Relaxed surfaces of Ba3SiF22B4 (P1)

Miller indices refer to the conventional cell with roughly a = 4.9 Å, b = 4.8 Å, c = 16.4 Å, alpha = 91.8°, beta = 95.1°, gamma = 94.8°. A slab's termination, or an adsorbate's site, needn't be the most stable one. Unless it was free, the lattice is the bulk crystal's, which may come from another functional.

A (001) slab (8 B, 6 Ba, 44 F and 2 Si atoms), relaxed in r2SCAN with the first 32 atoms held:
60
Lattice="6.6483 0 0 0.2221 7.0537 0 0 0 32.4895" pbc="T T F"
F 3.196 1.353 12.254
F 0.183 2.612 12.251
F 6.631 4.88 12.254
F 3.618 6.138 12.251
F 5.258 0.402 12.467
F 2.045 3.928 12.467
B 3.925 0.27 12.817
B 0.711 3.797 12.817
F 4.545 3.517 13.755
F 1.332 7.044 13.755
F 3.772 0.257 14.19
F 0.559 3.783 14.19
B 4.358 3.476 15.127
B 1.145 7.003 15.127
F 3.016 3.342 15.428
F 6.451 6.869 15.428
F 1.454 1.117 15.731
F 5.079 2.391 15.69
F 4.889 4.644 15.731
F 1.866 5.918 15.69
Ba 3.939 0.04 16.881
Ba 0.726 3.566 16.881
F 6.361 1.246 17.986
F 3.239 2.395 18.015
F 3.148 4.773 17.986
F 6.674 5.922 18.015
F 1.693 0.152 18.851
F 5.128 3.679 18.851
Si 0.023 0.083 19.175
Si 3.458 3.61 19.175
F 5.006 0.013 19.506
F 1.793 3.54 19.506
F 4.785 0.129 7.928
F 1.571 3.657 7.928
B 4.55 0.15 9.247
B 1.337 3.677 9.247
F 3.193 0.113 9.578
F 6.628 3.64 9.578
F 5.139 1.318 9.858
F 1.98 2.568 9.907
F 1.926 4.845 9.858
F 5.415 6.095 9.907
Ba 0.908 0.178 11.049
Ba 4.343 3.705 11.05
F 0.249 1.294 20.338
F 3.684 4.82 20.34
F 3.774 2.44 20.357
F 0.562 5.967 20.358
Ba 2.728 0.125 21.477
Ba 6.162 3.654 21.477
F 1.946 2.559 22.519
F 5.384 6.084 22.524
F 5.099 1.295 22.597
F 1.881 4.824 22.611
F 0.445 0.223 22.988
F 3.879 3.748 22.985
B 5.722 0.163 23.229
B 2.509 3.687 23.232
F 5.404 0.104 24.533
F 2.198 3.615 24.536

A (1-10) slab (12 B, 9 Ba, 66 F and 3 Si atoms), relaxed in r2SCAN with the first 30 atoms held:
90
Lattice="6.6483 0 0 -1.6753 16.3135 0 0 0 25.4533" pbc="T T F"
F 0.016 1.345 11.426
F 4.464 15.309 11.538
F 1.299 9.576 11.573
F 3.318 7.166 11.672
F -0.444 13.058 11.723
F 0.042 3.979 11.786
F 3.361 9.813 12.519
Ba 2.496 2.573 12.577
B 2.027 10.166 12.643
F 1.875 11.539 12.622
F -0.204 16.201 12.61
Si 6.449 0.213 12.671
F 4.784 0.545 12.732
F 2.723 5.251 12.787
B 2.659 6.629 12.813
F 1.339 7.049 12.829
Ba 5.662 8.398 12.78
Ba 2.042 14.235 12.771
F 5.603 5.636 12.94
F -0.788 11.111 12.899
B -0.975 12.484 12.905
B 6.067 4.336 12.98
F 4.332 12.787 13.032
F 4.982 3.457 13.242
F 0.126 1.43 13.811
F 1.499 9.63 13.841
F 3.323 7.158 13.943
F 4.555 15.397 13.915
F 0.351 4.146 14.028
F -0.253 13.073 13.976
F 3.578 1.319 7.982
F 1.101 15.323 7.979
F 0.391 7.021 8.063
F 4.595 9.699 8.06
F 3.249 12.921 8.168
F 3.559 4.039 8.272
F 4.857 7.015 8.815
F 0.107 9.683 8.844
B -0.492 6.566 9.047
Si 3.185 0.155 9.105
F -0.486 5.162 9.062
B 5.447 10.098 9.089
F 1.16 12.801 9.131
F 3.176 16.02 9.128
F 1.522 0.619 9.156
Ba 5.792 2.54 9.28
Ba 2.465 8.377 9.332
F 5.41 11.479 9.259
B 2.5 12.459 9.253
Ba -1.171 14.183 9.328
B 2.881 4.32 9.443
F 2.608 11.073 9.391
F 2.459 5.637 9.491
F 1.771 3.462 9.619
F 3.541 1.313 10.345
F -0.036 7.066 10.296
F 4.976 9.473 10.289
F 3.053 13.081 10.415
F 1.181 15.339 10.355
F 3.78 4.047 10.528
F 3.305 1.308 14.879
F 4.645 9.591 15.115
F 0.967 15.347 15.054
F 3.12 3.925 15.183
F -0.202 7.275 15.213
F 2.713 13.158 15.225
Ba 5.577 2.683 16.017
F 5.169 11.604 16.087
Si 2.996 0.258 16.208
F 1.332 0.695 16.183
Ba 2.27 8.444 16.242
Ba -1.33 14.296 16.23
F 2.989 16.118 16.17
F 5.884 5.336 16.316
F 2.201 5.727 16.269
B 5.218 10.225 16.272
F 2.371 11.169 16.319
B 2.555 4.378 16.407
B 5.922 6.72 16.429
F -0.106 9.809 16.399
B 2.273 12.556 16.443
F 4.631 7.202 16.631
F 1.413 3.617 16.695
F 0.95 12.894 16.699
F 3.417 1.494 17.239
F 3.525 4.223 17.39
F 4.466 9.837 17.374
F 3.124 13.037 17.445
F 0.961 15.504 17.427
F 0.122 7.129 17.457

A (110) slab (16 B, 12 Ba, 88 F and 4 Si atoms), relaxed in r2SCAN with the first 47 atoms held:
120
Lattice="7.0571 0 0 -0.4586 16.3929 0 0 0 28.9616" pbc="T T F"
Ba 0.204 2.114 12.438
F 4.411 14.946 12.36
F 3.286 5.172 12.545
F 2.037 14.958 12.528
B -0.065 9.71 12.749
F -0.083 11.092 12.737
Si 3.258 16.094 12.826
B 3.294 3.83 12.875
F -0.065 4.748 12.944
Ba 3.38 7.917 12.881
B -0.128 6.125 13.021
F 4.94 0.839 13.119
Ba -0.295 13.751 13.183
F 2.558 0.846 13.305
B 3.153 11.975 13.314
F 4.515 3.446 13.424
F 3.199 10.591 13.359
F 1.019 6.624 13.699
F 2.281 3.518 13.813
F 5.808 6.551 13.768
F 4.337 12.525 13.866
F 0.108 9.227 14.036
F 2.091 12.459 14.122
F 3.38 15.602 14.451
F -0.288 16.254 14.511
F 6.652 2.722 15.019
F 3.437 6.338 15.058
F 4.628 8.891 15.239
F 6.61 12.073 15.32
F 2.367 8.861 15.509
Ba 3.837 1.777 15.744
F 0.987 14.609 15.665
F 5.67 14.621 15.833
F 6.919 4.835 15.85
F 3.55 10.755 16.042
B 3.568 9.373 16.054
Si -0.166 15.757 16.131
B 6.927 3.494 16.18
F 3.568 4.411 16.249
Ba -0.044 7.58 16.187
B 3.506 5.788 16.327
F 1.516 0.502 16.424
Ba 3.338 13.414 16.488
F 6.191 0.509 16.611
B -0.271 11.639 16.619
F 1.091 3.109 16.73
F -0.224 10.255 16.665
F 0.021 0.64 8.071
F 5.916 3.633 8.341
F 3.476 6.791 8.319
F 1.172 3.725 8.447
F 6.338 12.741 8.634
F 4.49 9.475 8.657
F -0.085 5.618 8.784
F 2.177 9.436 8.793
B -0.025 4.221 8.973
F 3.318 11.386 9.166
Ba 3.635 2.42 9.297
B 3.364 9.984 9.321
F 0.918 15.423 9.251
F 5.469 15.362 9.364
Si 0.11 0.089 9.603
B 3.436 6.402 9.619
Ba -0.185 8.244 9.61
F 3.529 4.998 9.721
F 6.716 10.899 9.92
B 6.591 12.295 9.894
F 1.295 1.318 10.008
Ba 3.209 13.98 9.998
F 5.955 1.266 10.111
F -0.093 3.932 10.346
F 2.259 6.848 10.275
F 4.525 6.965 10.361
F 0.717 12.868 10.442
F 3.456 9.651 10.675
F 5.539 12.694 10.782
F 3.6 0.191 11.192
F -0.265 16.016 11.254
F 3.008 3.067 11.703
F -0.177 6.673 11.741
F 0.997 9.222 11.931
F 2.97 12.393 12.003
F 5.796 9.198 12.184
F 4.648 6.297 16.997
F 5.919 3.191 17.12
F 2.381 6.22 17.067
F 0.912 12.186 17.169
F 3.743 8.885 17.34
F 5.722 12.118 17.416
F 3.353 15.898 17.599
F -0.052 15.259 17.75
F 3.266 2.527 18.252
F -0.027 5.999 18.36
F 1.181 8.615 18.603
F 3.249 11.57 18.645
F 4.614 14.275 18.802
F 5.986 8.572 18.935
F 2.235 14.243 18.89
Ba 0.372 1.638 19.004
F 3.55 4.592 19.243
Si 3.432 15.464 19.275
F 0.094 10.498 19.381
F 5.14 0.186 19.479
B 3.57 3.199 19.48
Ba 3.553 7.293 19.497
B 0.141 9.098 19.465
F 2.628 0.148 19.584
Ba -0.095 13.101 19.604
F 0.132 4.186 19.736
B 0.05 5.583 19.701
F 4.818 2.817 19.925
B 3.387 11.328 20.013
F 3.406 9.928 20.244
F 1.216 6.118 20.275
F 2.55 2.866 20.372
F 5.962 6.026 20.372
F 4.606 11.87 20.469
F 0.356 8.697 20.745
F 2.3 11.899 20.689
F 3.503 14.966 20.825

A (10-2) slab (12 B, 9 Ba, 66 F and 3 Si atoms), relaxed in r2SCAN with the first 46 atoms held:
90
Lattice="4.771 0 0 1.4153 18.3069 0 0 0 30.9746" pbc="T T F"
F 4.332 1.267 12.278
F 1.152 4.643 12.645
F 5.047 11.589 12.581
F 1.653 0.632 12.947
B 0.829 10.363 13.038
F 2.061 7.272 13.119
F 2.228 10.56 13.124
F 3.244 4.052 13.336
B 0.365 1.043 13.378
F 4.222 6.875 13.718
F 0.461 2.19 14.149
F 4.483 14.059 14.117
B 2.93 7.194 14.194
F 6.046 18.277 14.155
F 5.131 10.076 14.318
F 1.866 12.963 14.378
Ba 3.746 16.747 14.623
F 2.929 8.381 14.898
F 2.541 6.125 15.047
F 1.533 15.252 15.059
Ba 4.96 4.613 15.361
Si 5.554 13.773 15.405
F 4.799 12.293 15.749
F 2.67 3.039 15.795
F 2.057 0.828 15.865
Ba 2.571 10.753 16.129
F 4.485 14.58 16.439
F 4.988 7.125 16.523
B 2.15 1.996 16.597
F 1.856 13.479 16.694
F 5.453 17.341 16.656
F 0.858 2.41 17.023
F 4.753 9.357 16.959
F 2.775 16.706 17.325
B 5.306 8.13 17.416
F 1.767 5.04 17.497
F 1.934 8.328 17.502
F 2.951 1.819 17.714
B 1.487 17.117 17.757
F 3.928 4.643 18.096
F 4.19 11.826 18.495
F 5.752 16.044 18.533
F 1.583 18.264 18.527
B 2.636 4.961 18.572
F 4.837 7.843 18.697
F 1.572 10.73 18.756
F 4.855 3.245 7.72
F 2.516 9.331 8.523
F 2.072 2.795 8.775
B 0.715 3.142 8.908
F 4.573 9.016 9.491
F 4.922 2.024 9.674
F 0.586 4.321 9.678
B 3.216 9.324 9.676
F 4.877 16.269 9.785
F 2.189 15.017 10.098
Ba 2.673 0.638 10.33
F 3.077 10.527 10.395
F 2.736 8.214 10.525
F 1.958 17.375 10.731
Ba 5.206 6.853 11.008
Si 5.908 15.907 11.037
F 2.946 5.242 11.38
F 5.097 14.413 11.392
F 2.323 3.031 11.521
Ba 2.866 13.008 11.839
F 4.852 16.732 12.099
B 2.434 4.21 12.218
F 5.276 9.357 12.155
F 2.167 15.605 12.386
Ba 3.481 14.481 18.988
F 2.638 6.144 19.27
F 2.255 3.884 19.431
F 1.276 13.06 19.401
Ba 4.711 2.36 19.745
Si 5.254 11.57 19.815
F 4.451 10.1 20.151
F 2.453 0.957 20.321
F 3.397 16.974 20.298
Ba 2.245 8.523 20.414
F 4.22 12.482 20.755
F 4.786 4.956 20.964
F 1.535 11.237 21.051
B 3.309 18.144 21.089
F 0.546 0.202 21.261
F 4.43 7.241 21.313
B 5.025 6.024 21.863
F 1.632 6.319 21.882
F 3.97 18.011 22.255
F 4.523 5.768 23.086
